Relaxed structures from a DFT study of the aqueous cleavage of the Ge-F bond of Ge(OH)3-F by acid hydrolysis with H3O⁺; 3 further explicit waters

They can include metastable forms and fragments. Learned potentials proposed many of the starting structures.

The reactants' complex (1 F, 1 Ge, 12 H and 7 O atoms, charge +1, singlet), relaxed in B3LYP-D4 in a continuum of water:
21
pbc="F F F"
O 1.998 1.01 -0.468
Ge 1.587 0.572 1.194
O 1.475 -1.193 1.281
O 0.232 1.508 1.769
F 2.924 1.081 2.215
O -1.605 -0.43 -1.204
O -2.22 0.466 1.193
O -0.151 1.44 -2.137
O -0.058 -2.386 -0.683
H 2.705 0.463 -0.851
H 1.27 -1.53 2.171
H -0.654 1.11 1.563
H -1.032 0.324 -1.624
H 0.093 1.324 -3.069
H -1.901 -0.1 -0.298
H -2.925 1.135 1.212
H -2.505 -0.227 1.812
H -0.978 -1.235 -1.033
H 0.686 1.338 -1.625
H 0.548 -2.031 0.009
H 0.512 -2.638 -1.427

The products' complex (1 F, 1 Ge, 12 H and 7 O atoms, charge +1, singlet), relaxed in B3LYP-D4 in a continuum of water:
21
pbc="F F F"
O 1.544 0.428 1.433
Ge 0.209 1.492 0.945
O -1.308 0.662 1.323
O 0.474 3.031 1.769
F 1.279 -2.127 -1.835
O 1.812 -2.076 0.476
O 0.061 1.674 -0.823
O -0.645 -0.465 -2.154
O -2.39 -1.122 -0.464
H 2.396 0.888 1.529
H -1.414 0.458 2.268
H -0.16 3.718 1.499
H 1.699 -1.157 0.839
H 1.512 -2.111 -0.793
H 1.208 -2.644 0.983
H 0.108 -1.13 -2.078
H 0.748 2.238 -1.219
H -1.412 -0.79 -1.519
H -0.319 0.391 -1.727
H -2.11 -0.502 0.253
H -3.292 -0.856 -0.706

An intermediate (1 F, 1 Ge, 12 H and 7 O atoms, charge +1, singlet), relaxed in B3LYP-D4 in a continuum of water:
21
pbc="F F F"
O -0.718 -0.261 3.173
Ge -0.656 -0.682 1.444
O -1.74 0.12 0.247
O 0.744 -1.605 0.797
F -1.735 -2.151 1.607
O -0.579 0.558 -2.038
O 1.066 -1.347 -1.927
O 0.463 1 1.285
O 0.987 2.363 -0.971
H -1.214 -0.937 3.664
H -2.557 -0.396 0.136
H 0.598 -2.557 0.927
H 0.004 1.341 -1.793
H 0.662 1.449 0.415
H 0.078 -0.255 -2.087
H 0.784 -2.17 -2.356
H 1.011 -1.517 -0.953
H 1.292 0.986 1.794
H -1.123 0.393 -1.195
H 0.718 3.295 -0.915
H 1.916 2.372 -1.254

An intermediate (1 F, 1 Ge, 12 H and 7 O atoms, charge +1, singlet), relaxed in B3LYP-D4 in a continuum of water:
21
pbc="F F F"
O 0.048 1.587 1.104
Ge -1.291 1.002 0.002
O -1.752 -0.774 0.057
O -2.246 2.119 -1.029
F -2.473 1.28 1.427
O -0.027 0.722 -1.327
O -0.042 -2.575 -0.012
O 1.82 -0.992 -0.757
O 2.265 0.47 1.28
H -0.311 1.804 1.981
H -2.421 -0.934 0.744
H -3.029 2.432 -0.548
H 2.255 -0.167 0.473
H 1.152 -0.319 -1.121
H 0.795 -2.082 -0.342
H -0.807 -1.83 0.012
H 2.472 -1.184 -1.45
H -0.279 -3.246 -0.677
H -0.448 0.59 -2.19
H 1.335 0.982 1.227
H 2.984 1.115 1.147
